Relaxed point defects in Mg2GaSbN4 (Pmn21)

Each is one defect in a periodic cell, named by the atoms that it adds and removes. Nearby atoms may have rearranged, and its site needn't be the most stable one. Unless it was free, the lattice is the bulk crystal's, which may come from another functional.

N in place of one Mg atom (Ga8Mg15N33Sb8, charge -1), loosely relaxed in r2SCAN:
64
Lattice="6.55 5.8715 -5.3396 6.55 -5.8715 -5.3396 -6.55 5.8715 -5.3396" pbc="T T T"
N 6.574 4.942 -14.058
Mg 8.222 3.899 -13.375
Mg 4.925 3.918 -13.335
Ga 3.3 6.84 -13.333
N 2.624 1.342 -11.479
N 9.92 0.972 -11.372
N 1.6 4.159 -11.364
N 3.306 6.829 -11.388
N 6.457 0.907 -11.309
N 4.887 3.913 -11.258
N 8.205 3.931 -11.273
N 1.726 9.826 -11.229
N 1.477 1.387 -10.889
Mg 4.683 1.932 -10.691
Mg 8.19 1.945 -10.699
Ga 6.54 4.82 -10.681
Ga 0.026 4.972 -10.681
Sb 3.247 4.954 -10.696
Mg 1.675 7.835 -10.676
Ga 0.108 10.716 -10.652
N 6.559 -0.902 -8.712
N 9.863 -0.873 -8.66
N 6.578 4.887 -8.726
N -0.007 4.971 -8.719
N 3.297 5.004 -8.685
N 3.306 -0.928 -8.644
N -1.605 1.889 -8.636
N 4.875 1.893 -8.6
N 8.213 1.906 -8.607
N 1.631 7.764 -8.568
N -1.703 7.782 -8.535
Mg 1.651 3.947 -8.051
Mg 4.949 -1.966 -8.008
Mg 8.195 -1.951 -8.047
Sb 0.025 0.916 -7.956
Sb 6.55 0.946 -7.995
N 1.684 1.946 -8.007
Mg -1.591 3.88 -7.996
Mg 4.909 3.897 -8.04
Mg 8.215 3.885 -7.971
Sb -0.03 6.799 -7.966
Ga 3.283 6.819 -7.988
Ga 3.295 0.896 -7.941
N 6.818 -4.996 -6.113
N -0.048 0.768 -5.959
N 3.364 0.864 -5.977
N 6.546 0.966 -5.995
N 4.967 -1.905 -5.913
N -1.471 3.829 -5.913
N 4.985 4.002 -5.932
N 1.697 4.083 -5.943
Mg 1.648 1.985 -5.669
Mg 5.063 -3.886 -5.374
Sb 3.302 -0.972 -5.298
Mg -1.613 1.91 -5.331
Mg 4.916 1.988 -5.321
Ga 0.038 4.907 -5.32
Sb -3.103 4.97 -5.349
Sb 3.338 4.99 -5.311
N 1.618 1.972 -3.507
N 3.286 -0.895 -3.282
N -1.637 1.897 -3.228
Sb 0.063 0.923 -2.851
Ga 3.149 0.995 -2.792

N in place of one Mg atom (Ga8Mg15N33Sb8, charge -3), loosely relaxed in r2SCAN:
64
Lattice="6.55 5.8715 -5.3396 6.55 -5.8715 -5.3396 -6.55 5.8715 -5.3396" pbc="T T T"
N 6.485 4.921 -14.031
Mg 8.144 3.945 -13.385
Mg 4.889 3.914 -13.31
Ga 3.3 6.829 -13.284
N 3.35 6.89 -11.352
N 6.599 0.903 -11.294
N 9.821 0.932 -11.323
N 8.147 3.952 -11.299
N 1.624 9.767 -11.267
N 0.917 3.293 -11.196
N 5.003 3.961 -11.237
Mg 4.892 1.989 -10.676
Mg 8.213 1.983 -10.657
Sb 3.249 4.945 -10.7
Ga 6.541 4.921 -10.652
Mg 1.669 7.782 -10.664
N 1.726 2.416 -10.603
Ga -0.115 4.819 -10.576
Ga -0.028 10.703 -10.629
N 2.115 2.542 -9.356
N 6.578 -0.948 -8.692
N 3.251 -0.842 -8.72
N 6.593 4.942 -8.705
N 9.759 -0.919 -8.617
N -1.696 1.891 -8.602
N 4.978 1.929 -8.586
N 8.202 1.896 -8.569
N -0.034 4.992 -8.646
N 3.385 5.119 -8.634
N -1.65 7.797 -8.644
N 1.651 7.801 -8.565
Ga 3.25 1.059 -8.235
Mg 1.702 4.093 -8.064
Mg 4.905 -1.932 -8.018
Sb 6.577 0.902 -7.975
Sb 0.078 0.995 -8.009
Mg -1.651 3.878 -8.002
Mg 8.194 3.899 -8.025
Mg 4.939 3.952 -8.019
Sb -0.021 6.852 -7.95
Mg 8.144 -2.079 -7.856
Ga 3.33 6.88 -7.944
N 3.212 0.977 -6.199
N -2.946 6.595 -6.199
N 4.797 -1.878 -5.95
N 6.566 0.792 -5.968
N 1.635 3.97 -5.969
N -0.026 0.853 -5.949
N -1.573 3.896 -5.896
N 4.867 3.879 -5.91
Sb 3.191 -0.881 -5.403
Mg 4.883 1.912 -5.396
Mg 1.592 1.966 -5.369
Sb -3.259 4.894 -5.383
Mg 4.986 -3.896 -5.346
Mg -1.59 1.942 -5.287
Ga 0.009 4.909 -5.331
Sb 3.28 4.937 -5.291
N 3.268 -0.896 -3.406
N 1.677 1.87 -3.289
N -1.595 1.961 -3.199
Ga 3.289 0.925 -2.684
Sb 0.033 0.909 -2.578
N -0.209 0.652 -0.682

N in place of one Mg atom (Ga8Mg15N33Sb8, charge +2, atomic moments summing to 0.7 μB), loosely relaxed in r2SCAN:
64
Lattice="6.55 5.8715 -5.3396 6.55 -5.8715 -5.3396 -6.55 5.8715 -5.3396" pbc="T T T"
N 6.55 4.857 -14.028
Mg 4.877 3.894 -13.325
Mg 8.192 3.86 -13.287
Ga 3.268 6.833 -13.334
N 9.911 0.952 -11.382
N 3.328 6.846 -11.385
N 6.47 0.908 -11.33
N 1.626 4.071 -11.285
N 1.629 9.778 -11.281
N 2.873 0.987 -11.164
N 4.94 4.006 -11.246
N 8.185 3.981 -11.211
Mg 4.831 2.028 -10.675
Mg 8.195 1.958 -10.699
Ga 6.565 4.944 -10.672
Ga 0.022 4.952 -10.682
Sb 3.264 4.978 -10.686
Mg 1.648 7.782 -10.682
Ga 0.034 10.634 -10.605
N 1.636 1.316 -10.541
N 1.658 1.669 -9.157
N 6.561 -0.911 -8.739
N 9.837 -0.873 -8.691
N -0.016 4.957 -8.727
N 3.311 5.004 -8.684
N 6.589 5.008 -8.682
N 3.281 -0.96 -8.638
N -1.643 1.918 -8.619
N 4.911 1.918 -8.614
N 8.21 1.911 -8.614
N 1.655 7.765 -8.575
N -1.688 7.773 -8.544
Mg 1.654 3.937 -8.195
Sb -0.071 0.848 -8.076
Ga 3.381 0.877 -8.061
Mg 4.967 -1.955 -7.979
Mg 8.197 -1.912 -7.979
Sb 6.571 0.938 -8.002
Mg -1.637 3.926 -8.041
Mg 4.938 3.934 -8.047
Mg 8.199 3.894 -8.046
Sb -0.006 6.79 -7.988
Ga 3.3 6.816 -7.99
N 0.055 0.922 -6.089
N 3.248 0.96 -6.126
N 6.524 0.929 -6.006
N 1.642 3.986 -6.044
N 4.92 -1.86 -5.904
N -1.624 3.991 -5.942
N 4.952 4.005 -5.95
N 6.934 -4.95 -5.763
Mg -1.59 1.971 -5.354
Mg 1.651 2.018 -5.394
Mg 4.892 1.985 -5.366
Mg 4.978 -3.835 -5.335
Sb 3.275 -0.886 -5.319
Sb -3.299 4.819 -5.272
Ga 0.022 4.936 -5.344
Sb 3.281 4.964 -5.346
N 3.265 -0.831 -3.295
N 1.675 1.981 -3.303
N -1.572 1.911 -3.185
Sb 0.108 0.981 -2.651
Ga 3.219 1.008 -2.697

N in place of one Mg atom (Ga8Mg15N33Sb8, charge +4, atomic moments summing to 0.7 μB), loosely relaxed in r2SCAN:
64
Lattice="6.55 5.8715 -5.3396 6.55 -5.8715 -5.3396 -6.55 5.8715 -5.3396" pbc="T T T"
N 6.554 4.87 -14.031
Mg 4.877 3.882 -13.332
Mg 8.192 3.859 -13.284
N 9.906 0.946 -11.377
N 1.61 4.244 -11.359
N 3.326 6.85 -11.386
N 6.478 0.907 -11.329
N 4.946 3.989 -11.255
N 1.624 9.794 -11.287
N 2.848 0.982 -11.193
N 8.183 3.964 -11.223
Mg 4.859 2.015 -10.67
Mg 8.196 1.953 -10.695
Ga 6.585 4.922 -10.682
Mg 1.645 7.785 -10.676
Sb 3.368 5.028 -10.64
Ga 0.018 10.577 -10.59
N 1.632 1.236 -10.548
N 1.675 1.582 -9.233
N 6.547 -0.91 -8.728
N 9.851 -0.867 -8.671
N -0.014 4.958 -8.708
N 3.316 5.004 -8.665
N 6.583 4.983 -8.7
N 3.279 -0.956 -8.642
N -1.656 1.929 -8.622
N 4.923 1.921 -8.615
N 8.212 1.909 -8.609
N -1.69 7.769 -8.553
N 1.656 7.766 -8.581
Mg 8.196 -1.923 -8.089
Sb -0.12 0.844 -8.06
Mg 8.2 3.887 -8.057
Mg 4.968 -1.961 -7.971
Ga 3.438 0.86 -8.044
Sb 6.577 0.939 -8.009
Ga 9.807 0.967 -8.003
Mg -1.648 3.932 -8.043
Mg 4.946 3.919 -8.032
Mg 1.653 4.066 -8.036
Sb -0.009 6.81 -7.98
Ga 3.294 6.838 -7.973
N 0.05 0.914 -6.087
N 3.25 0.952 -6.132
N 6.541 0.908 -6.008
N -1.625 4.002 -5.951
N 1.643 3.997 -5.973
N 4.907 -1.869 -5.901
N 4.948 3.994 -5.945
N 6.964 -4.909 -5.787
Mg 1.658 2.01 -5.404
Mg 4.89 1.972 -5.365
Mg 4.945 -3.834 -5.333
Sb 3.255 -0.894 -5.325
Ga 6.473 -0.889 -5.293
Mg -1.583 1.987 -5.35
Sb -3.291 4.786 -5.263
Ga 0.014 4.953 -5.326
Sb 3.296 4.974 -5.321
N 3.26 -0.842 -3.309
N 1.676 1.968 -3.308
N -1.573 1.905 -3.181
Sb 0.104 0.957 -2.711
Ga 3.226 0.988 -2.739

N in place of one Mg atom (Ga8Mg15N33Sb8, charge -2, atomic moments summing to 0.7 μB), loosely relaxed in r2SCAN:
64
Lattice="6.55 5.8715 -5.3396 6.55 -5.8715 -5.3396 -6.55 5.8715 -5.3396" pbc="T T T"
N 6.495 4.959 -14.056
Mg 4.903 3.901 -13.376
Mg 8.141 3.953 -13.411
Ga 3.29 6.76 -13.305
N 6.512 0.881 -11.29
N 9.795 0.929 -11.316
N 4.965 3.925 -11.29
N 8.165 3.932 -11.321
N 3.239 6.678 -11.345
N 1.603 9.756 -11.276
N 1.573 3.852 -11.069
Mg 8.159 1.957 -10.662
Ga 6.551 4.901 -10.695
Mg 1.641 7.771 -10.654
Ga -0.024 10.76 -10.657
Mg 4.743 1.964 -10.634
Sb 3.359 4.847 -10.535
N 1.489 2.831 -10.07
N 2.701 2.597 -9.486
N 6.583 -0.981 -8.696
N 3.246 -0.81 -8.725
N 6.551 4.907 -8.742
N -0.025 4.96 -8.671
N -1.667 7.768 -8.652
N 9.762 -0.956 -8.648
N -1.711 1.862 -8.561
N 5.046 1.906 -8.556
N 8.231 1.867 -8.57
N 3.328 5.106 -8.559
N 1.618 7.796 -8.559
Ga 3.299 1.082 -8.185
Mg 4.889 -1.946 -8.064
Mg 1.672 3.941 -8.072
Sb 6.61 0.876 -7.978
Sb 0.101 1.02 -8.031
Mg -1.662 3.864 -8.021
Mg 4.923 3.901 -7.985
Mg 8.179 3.879 -8.042
Mg 8.173 -2.092 -7.945
Sb -0.043 6.818 -7.949
Ga 3.282 6.904 -7.93
N 3.223 0.944 -6.171
N -3.159 6.651 -6.207
N 4.901 -1.916 -5.961
N -0.061 0.832 -5.98
N 6.55 0.837 -5.976
N 1.603 3.937 -5.978
N -1.635 3.887 -5.91
N 4.872 3.91 -5.903
Sb 3.237 -0.926 -5.418
Mg -1.669 1.895 -5.353
Mg 1.569 1.929 -5.382
Mg 4.878 1.93 -5.398
Sb -3.306 4.922 -5.395
Mg 4.958 -3.932 -5.306
Ga 6.462 -0.957 -5.268
Ga -0.028 4.88 -5.337
Sb 3.245 4.919 -5.32
N 3.262 -0.922 -3.427
N -1.653 1.938 -3.254
N 1.625 1.859 -3.309
Ga 3.251 0.908 -2.718
Sb -0.02 0.885 -2.642
N -0.152 0.746 -0.715

N in place of one Ga atom (Ga7Mg16N33Sb8, charge +2), loosely relaxed in r2SCAN:
64
Lattice="6.55 5.8715 -5.3396 6.55 -5.8715 -5.3396 -6.55 5.8715 -5.3396" pbc="T T T"
N 6.535 4.944 -14.046
Mg 4.89 3.927 -13.368
Ga 3.301 6.814 -13.355
Mg 8.189 3.95 -13.344
N 6.543 0.86 -11.402
N 9.79 0.872 -11.361
N 3.237 1 -11.375
N 3.289 6.844 -11.395
N 4.861 3.951 -11.256
N 8.069 3.951 -11.251
N 1.61 9.865 -11.29
N 1.356 4.351 -11.103
Mg 1.543 1.984 -10.673
Mg 4.906 1.951 -10.663
Mg 8.188 1.961 -10.694
Ga 6.532 4.935 -10.652
Mg 1.745 7.937 -10.66
Ga -0.014 10.801 -10.655
Sb 3.37 5.067 -10.592
N 0.55 5.281 -10.487
N 0.234 5.076 -9.19
N 6.496 -0.989 -8.763
N 3.272 -0.879 -8.722
N 6.53 4.96 -8.71
N 9.774 -0.904 -8.645
N -1.64 1.884 -8.604
N 1.649 1.907 -8.614
N 3.293 4.998 -8.628
N -1.671 7.795 -8.609
N 1.681 7.815 -8.603
N 4.965 1.863 -8.494
N 8.181 1.874 -8.544
Mg -1.668 3.89 -8.214
Mg 4.851 -1.989 -7.966
Mg 8.117 -1.933 -8.016
Sb 6.589 0.811 -8.02
Sb 0.004 0.918 -7.991
Ga 3.263 0.925 -7.994
Mg 1.696 3.861 -8.039
Mg 4.951 3.892 -7.967
Mg 8.174 3.925 -8.036
Sb 0.004 6.937 -8.039
Ga 3.298 6.858 -7.95
N 3.26 0.905 -6.055
N -1.632 4.022 -6.076
N 6.508 -4.987 -6.004
N 4.711 -2.038 -5.953
N -0.013 0.89 -5.994
N 1.601 3.942 -5.969
N 4.924 3.916 -5.885
N 6.708 0.554 -5.763
Mg 4.864 -3.929 -5.356
Sb 3.234 -0.974 -5.357
Mg -1.607 2.042 -5.393
Ga -0.018 4.887 -5.388
Sb -3.282 4.988 -5.375
Mg 4.861 1.909 -5.329
Mg 1.632 1.952 -5.331
Sb 3.254 4.901 -5.316
N 3.263 -0.848 -3.34
N -1.667 1.906 -3.302
N 1.625 1.957 -3.201
Sb -0.031 0.94 -2.655
Ga 3.24 0.969 -2.648

N in place of one Ga atom (Ga7Mg16N33Sb8, charge -2), loosely relaxed in r2SCAN:
64
Lattice="6.55 5.8715 -5.3396 6.55 -5.8715 -5.3396 -6.55 5.8715 -5.3396" pbc="T T T"
N 6.555 4.959 -14.041
Mg 4.914 3.941 -13.325
Mg 8.214 3.935 -13.313
Ga 3.256 6.846 -13.323
N 3.295 0.967 -11.403
N 3.266 6.845 -11.357
N 9.834 0.911 -11.345
N 6.57 0.979 -11.305
N 1.667 3.918 -11.258
N 1.651 9.882 -11.284
N 4.873 4.036 -11.232
N 8.004 4.054 -11.235
Mg 1.655 1.884 -10.653
Mg 4.933 2.019 -10.701
Mg 8.22 2.043 -10.722
Ga 0.003 10.78 -10.656
N 0.381 3.962 -10.65
Sb 3.269 5.023 -10.579
Ga 6.473 4.977 -10.628
Mg 1.626 7.891 -10.64
N 0.243 4.077 -9.407
N 3.281 -0.862 -8.733
N 6.526 -0.87 -8.695
N 6.544 4.982 -8.672
N 9.801 -0.881 -8.634
N -1.65 1.885 -8.567
N 1.688 1.865 -8.572
N 4.898 1.947 -8.612
N 8.226 1.938 -8.62
N 3.296 5.048 -8.586
N -1.651 7.859 -8.555
N 1.663 7.84 -8.544
Mg -1.553 3.937 -8.205
Mg 4.89 -1.926 -7.991
Mg 8.138 -1.926 -8.024
Sb 0.009 0.933 -7.975
Ga 3.326 0.947 -7.996
Mg 1.733 3.863 -7.992
Mg 4.933 3.919 -7.974
Mg 8.208 3.928 -8.032
Sb -0.002 6.723 -8.018
Ga -3.244 6.88 -8.014
Sb 6.562 0.991 -7.915
Ga 3.277 6.922 -7.943
N 4.346 -2.18 -6.116
N 6.544 -4.989 -5.981
N -0.023 0.942 -5.979
N 3.25 0.964 -6.044
N 6.564 1.087 -5.991
N -1.576 4.032 -6.031
N 1.599 3.989 -5.921
N 4.905 3.977 -5.891
Mg -1.64 2.043 -5.385
Sb -3.239 4.981 -5.379
Mg 4.907 -3.883 -5.323
Sb 3.174 -0.913 -5.349
Mg 1.624 1.992 -5.341
Mg 4.915 1.96 -5.308
Ga 0 5.03 -5.306
Sb 3.26 4.957 -5.299
N 3.304 -0.84 -3.332
N -1.629 1.935 -3.294
N 1.64 1.941 -3.247
Sb -0.008 0.964 -2.639

N in place of one Ga atom (Ga7Mg16N33Sb8, charge -4), loosely relaxed in r2SCAN:
64
Lattice="6.55 5.8715 -5.3396 6.55 -5.8715 -5.3396 -6.55 5.8715 -5.3396" pbc="T T T"
N 6.58 4.949 -14.059
Mg 4.92 3.953 -13.319
Mg 8.274 3.958 -13.278
N 3.281 0.902 -11.413
N 9.839 0.868 -11.418
N 1.852 3.801 -11.443
N 3.225 6.811 -11.427
N 6.584 1.127 -11.251
N 4.969 4.059 -11.261
N 1.574 9.77 -11.307
N 8.191 4.119 -11.221
Mg 1.656 1.974 -10.731
Mg 4.883 2.046 -10.715
Mg 8.29 2.096 -10.739
Sb 3.218 4.928 -10.727
Ga 6.578 4.956 -10.665
Mg 1.551 7.749 -10.679
Ga 0.008 10.748 -10.68
N 0.001 6.378 -10.543
N 6.565 -0.899 -8.941
N 3.245 -0.826 -8.751
N 9.87 -0.855 -8.685
N 4.882 1.954 -8.687
N 8.28 1.951 -8.709
N 3.269 4.998 -8.705
N 6.547 4.955 -8.701
N -1.62 1.929 -8.634
N 1.648 1.933 -8.643
N 1.676 7.844 -8.574
N -1.667 7.847 -8.545
Mg 4.926 -1.948 -8.226
Mg 8.163 -1.929 -8.102
Ga 3.313 1 -8.066
Mg 4.913 3.901 -8.055
Mg 8.196 3.894 -8.087
Sb 0.023 0.949 -8.027
Sb 6.589 0.924 -8.021
Ga 9.815 0.995 -8.046
Mg -1.624 3.934 -8.009
Mg 1.678 3.909 -7.998
Ga -3.265 6.821 -8.009
Ga 3.288 6.834 -8.016
Sb 0.015 6.89 -7.89
N 0.039 4.966 -7.769
N 4.449 -2.255 -6.325
N 3.312 0.98 -6.124
N 6.564 -5.013 -6.002
N -0.004 0.933 -6.034
N -1.714 3.896 -5.883
N 1.735 3.877 -5.881
N 4.961 3.935 -5.943
Ga 0.023 4.98 -5.619
Mg 4.91 -3.917 -5.398
Sb 3.473 -0.892 -5.367
Mg -1.673 1.931 -5.399
Mg 1.67 1.924 -5.372
Sb -3.321 4.916 -5.383
Mg 4.923 1.946 -5.31
Sb 3.303 4.914 -5.333
N 5.804 -0.447 -4.907
N 3.287 -0.889 -3.314
N -1.629 1.847 -3.345
N 1.648 1.88 -3.296
Sb 0.004 0.93 -2.668

N in place of one Ga atom (Ga7Mg16N33Sb8, charge -6), loosely relaxed in r2SCAN:
64
Lattice="6.55 5.8715 -5.3396 6.55 -5.8715 -5.3396 -6.55 5.8715 -5.3396" pbc="T T T"
N 6.616 4.934 -14.034
Mg 4.937 3.938 -13.295
Mg 8.4 3.947 -13.152
N 1.885 3.788 -11.466
N 3.266 0.905 -11.38
N 6.619 1.127 -11.417
N 3.212 6.809 -11.434
N 1.581 9.79 -11.333
N 4.975 4.086 -11.242
N 8.186 4.196 -11.133
Mg 4.939 2.032 -10.79
Mg 8.33 2.123 -10.823
Mg 1.656 1.984 -10.722
Sb 3.219 4.931 -10.714
Ga 0.023 10.732 -10.661
Ga 6.58 4.985 -10.647
Mg 1.55 7.77 -10.641
N -0.005 6.508 -10.235
N 6.573 -0.868 -8.96
N 8.272 1.925 -8.758
N 9.887 -0.862 -8.672
N 3.278 -0.791 -8.733
N 1.638 1.931 -8.651
N 4.889 1.953 -8.739
N 3.267 4.995 -8.693
N 6.525 4.959 -8.673
N -1.628 1.914 -8.633
N -1.778 7.874 -8.503
N 1.775 7.893 -8.535
Mg 4.949 -1.925 -8.155
Mg 8.207 3.889 -8.163
Mg 8.165 -1.922 -8.116
Ga 3.323 1.028 -8.058
Ga 9.79 0.993 -8.062
Mg 4.912 3.88 -8.057
Sb 0.019 6.806 -8.145
Sb 0.021 0.941 -8.02
Mg -1.658 3.91 -7.978
Mg 1.685 3.887 -7.971
Ga -3.289 6.832 -7.98
Ga 3.301 6.863 -7.989
Sb 6.559 0.92 -7.934
N 0.023 4.865 -7.762
N 4.141 -2.436 -6.403
N 3.264 1.039 -6.136
N 3.32 6.663 -6.062
N 6.559 -5.008 -5.971
N -0.039 0.97 -6.03
N -1.747 3.897 -5.869
N 1.746 3.861 -5.861
N 4.996 3.899 -5.939
Ga 0.028 5.028 -5.685
Mg 4.88 -3.935 -5.385
Sb 3.644 -0.847 -5.363
N 5.79 -0.427 -5.357
Mg -1.703 1.946 -5.381
Sb -3.334 4.923 -5.358
Mg 1.648 1.917 -5.344
Mg 4.93 1.903 -5.273
Sb 3.334 4.86 -5.317
N 3.294 -0.866 -3.292
N -1.61 1.849 -3.342
N 1.613 1.882 -3.272
Sb -0.008 0.924 -2.636

N in place of one Ga atom (Ga7Mg16N33Sb8, charge +3, atomic moments summing to 0.6 μB), loosely relaxed in r2SCAN:
64
Lattice="6.55 5.8715 -5.3396 6.55 -5.8715 -5.3396 -6.55 5.8715 -5.3396" pbc="T T T"
N 6.531 4.951 -14.045
Mg 4.89 3.93 -13.371
Mg 8.177 3.944 -13.367
Ga 3.308 6.817 -13.356
N 6.537 0.858 -11.407
N 9.797 0.897 -11.367
N 3.246 0.992 -11.371
N 3.286 6.837 -11.399
N 4.864 3.946 -11.258
N 8.092 3.94 -11.263
N 1.613 9.863 -11.281
N 1.335 4.335 -11.115
Mg 4.909 1.949 -10.661
Mg 8.176 1.944 -10.689
Mg 1.564 1.974 -10.668
Ga 6.521 4.932 -10.653
Mg 1.747 7.931 -10.664
Ga -0.011 10.801 -10.654
Sb 3.367 5.06 -10.599
N 0.511 5.255 -10.502
N 0.205 5.058 -9.196
N 6.518 -0.976 -8.758
N 3.264 -0.874 -8.705
N 9.783 -0.893 -8.652
N 6.547 4.956 -8.716
N -1.627 1.904 -8.594
N 1.658 1.91 -8.608
N 3.29 4.997 -8.637
N -1.671 7.797 -8.611
N 1.678 7.807 -8.61
N 4.968 1.868 -8.491
N 8.192 1.882 -8.545
Mg 4.869 -1.981 -8.087
Mg -1.667 3.879 -8.104
Mg 8.134 -1.933 -8.022
Sb 6.597 0.827 -8.026
Sb 0.017 0.921 -7.986
Ga 3.27 0.937 -8.003
Mg 1.697 3.864 -8.042
Mg 4.953 3.898 -7.973
Mg 8.174 3.916 -8.016
Ga 3.291 6.849 -7.959
Ga -3.298 6.856 -7.976
Sb 0.002 6.932 -8.043
N 3.279 0.924 -6.055
N 6.53 -4.987 -6.007
N 4.597 -2.083 -6.028
N 0.004 0.883 -5.991
N -1.636 4.012 -6.017
N 1.605 3.96 -5.975
N 4.924 3.936 -5.893
N 6.675 0.535 -5.774
Mg -1.605 2.019 -5.385
Ga -0.009 4.895 -5.382
Sb -3.291 4.989 -5.36
Mg 4.893 -3.993 -5.323
Sb 3.138 -0.895 -5.31
Mg 4.879 1.937 -5.328
Mg 1.631 1.979 -5.333
Sb 3.255 4.917 -5.321
N 3.293 -0.858 -3.327
N -1.666 1.901 -3.289
N 1.636 1.952 -3.208
Sb -0.019 0.937 -2.659

N in place of one Ga atom (Ga7Mg16N33Sb8, charge +1, atomic moments summing to 0.7 μB), loosely relaxed in r2SCAN:
64
Lattice="6.55 5.8715 -5.3396 6.55 -5.8715 -5.3396 -6.55 5.8715 -5.3396" pbc="T T T"
N 6.537 4.952 -14.044
Mg 4.899 3.918 -13.356
Mg 8.191 3.946 -13.341
Ga 3.295 6.823 -13.344
N 6.545 0.865 -11.405
N 9.793 0.868 -11.358
N 3.236 1.003 -11.375
N 3.311 6.852 -11.391
N 1.615 9.859 -11.286
N 4.874 3.958 -11.247
N 8.07 3.951 -11.247
N 1.361 4.324 -11.1
Mg 1.542 2.009 -10.677
Mg 4.917 1.956 -10.668
Mg 8.181 1.955 -10.685
Ga 6.526 4.932 -10.652
Mg 1.735 7.906 -10.667
Ga -0.01 10.796 -10.655
Sb 3.33 5.051 -10.607
N 0.464 5.227 -10.511
N 0.139 5.047 -9.165
N 6.498 -0.983 -8.757
N 3.269 -0.871 -8.724
N 6.534 4.959 -8.704
N 9.78 -0.905 -8.638
N -1.643 1.895 -8.609
N 1.647 1.92 -8.613
N 3.297 5.003 -8.628
N -1.649 7.79 -8.598
N 1.698 7.825 -8.6
N 4.96 1.868 -8.506
N 8.166 1.866 -8.536
Mg -1.623 3.927 -8.251
Mg 1.674 3.895 -8.059
Sb 0.034 6.89 -8.058
Mg 4.851 -1.988 -7.976
Mg 8.114 -1.926 -7.987
Sb 6.572 0.807 -7.964
Sb 0.002 0.932 -7.99
Ga 3.265 0.939 -7.996
Mg 4.941 3.895 -7.974
Mg 8.176 3.915 -8.036
Ga -3.291 6.839 -7.992
Ga 3.304 6.854 -7.956
N 3.26 0.91 -6.054
N -1.625 4.027 -6.082
N 6.515 -4.988 -6.002
N 4.698 -2.042 -5.972
N -0.004 0.894 -5.994
N 1.6 3.945 -5.972
N 4.927 3.908 -5.883
N 6.705 0.596 -5.772
Mg 4.863 -3.928 -5.362
Sb 3.231 -0.971 -5.359
Mg -1.604 2.041 -5.396
Ga -0.015 4.902 -5.377
Sb -3.276 4.987 -5.379
Mg 4.894 1.878 -5.325
Mg 1.639 1.957 -5.334
Sb 3.255 4.896 -5.313
N 3.258 -0.853 -3.341
N -1.653 1.907 -3.301
N 1.638 1.962 -3.201
Sb -0.018 0.941 -2.658

N in place of one Ga atom (Ga7Mg16N33Sb8, charge -1, atomic moments summing to 0.7 μB), loosely relaxed in r2SCAN:
64
Lattice="6.55 5.8715 -5.3396 6.55 -5.8715 -5.3396 -6.55 5.8715 -5.3396" pbc="T T T"
N 6.541 4.957 -14.048
Mg 4.898 3.942 -13.338
Mg 8.192 3.939 -13.344
N 9.809 0.928 -11.357
N 3.291 0.958 -11.401
N 3.26 6.844 -11.363
N 6.553 0.981 -11.324
N 8.094 4.035 -11.256
N 1.648 9.884 -11.288
N 1.575 3.925 -11.216
N 4.874 4.028 -11.245
Mg 1.644 1.859 -10.663
Mg 4.918 2.011 -10.697
Mg 8.186 2.024 -10.706
Ga 6.52 4.96 -10.651
Mg 1.617 7.895 -10.653
Ga -0.005 10.777 -10.667
Sb 3.276 5.027 -10.597
N 0.371 4 -10.511
N 0.212 4.14 -9.292
N 3.276 -0.869 -8.717
N 6.526 -0.858 -8.709
N 6.554 4.972 -8.698
N 9.785 -0.872 -8.627
N -1.656 1.887 -8.576
N 1.682 1.861 -8.586
N 4.884 1.944 -8.617
N 8.217 1.943 -8.621
N 3.28 5.036 -8.614
N 1.661 7.846 -8.557
N -1.652 7.86 -8.562
Mg -1.587 3.912 -8.134
Mg 4.904 -1.934 -8.05
Mg 8.115 -1.924 -8.03
Sb 0.005 0.929 -7.984
Ga 3.319 0.947 -7.999
Ga 9.792 0.985 -7.991
Mg 1.766 3.83 -7.959
Mg 4.934 3.917 -7.993
Mg 8.215 3.93 -8.037
Sb 0.001 6.72 -8.041
Ga -3.238 6.882 -8.012
Ga 3.259 6.909 -7.962
Sb 6.55 0.998 -7.917
N 4.588 -2.097 -6.08
N 6.534 -4.992 -5.992
N -0.013 0.927 -5.988
N 3.258 0.961 -6.045
N 6.554 1.104 -5.996
N -1.584 4.02 -6.006
N 1.602 3.992 -5.914
N 4.893 3.993 -5.907
Sb 3.24 -0.902 -5.352
Mg -1.636 2.026 -5.377
Sb -3.248 4.974 -5.367
Mg 4.895 -3.921 -5.33
Mg 1.63 1.989 -5.331
Mg 4.914 1.982 -5.316
Ga -0.002 5.034 -5.316
Sb 3.257 4.966 -5.294
N 3.326 -0.841 -3.344
N -1.641 1.919 -3.29
N 1.638 1.94 -3.237
Sb -0.01 0.95 -2.648
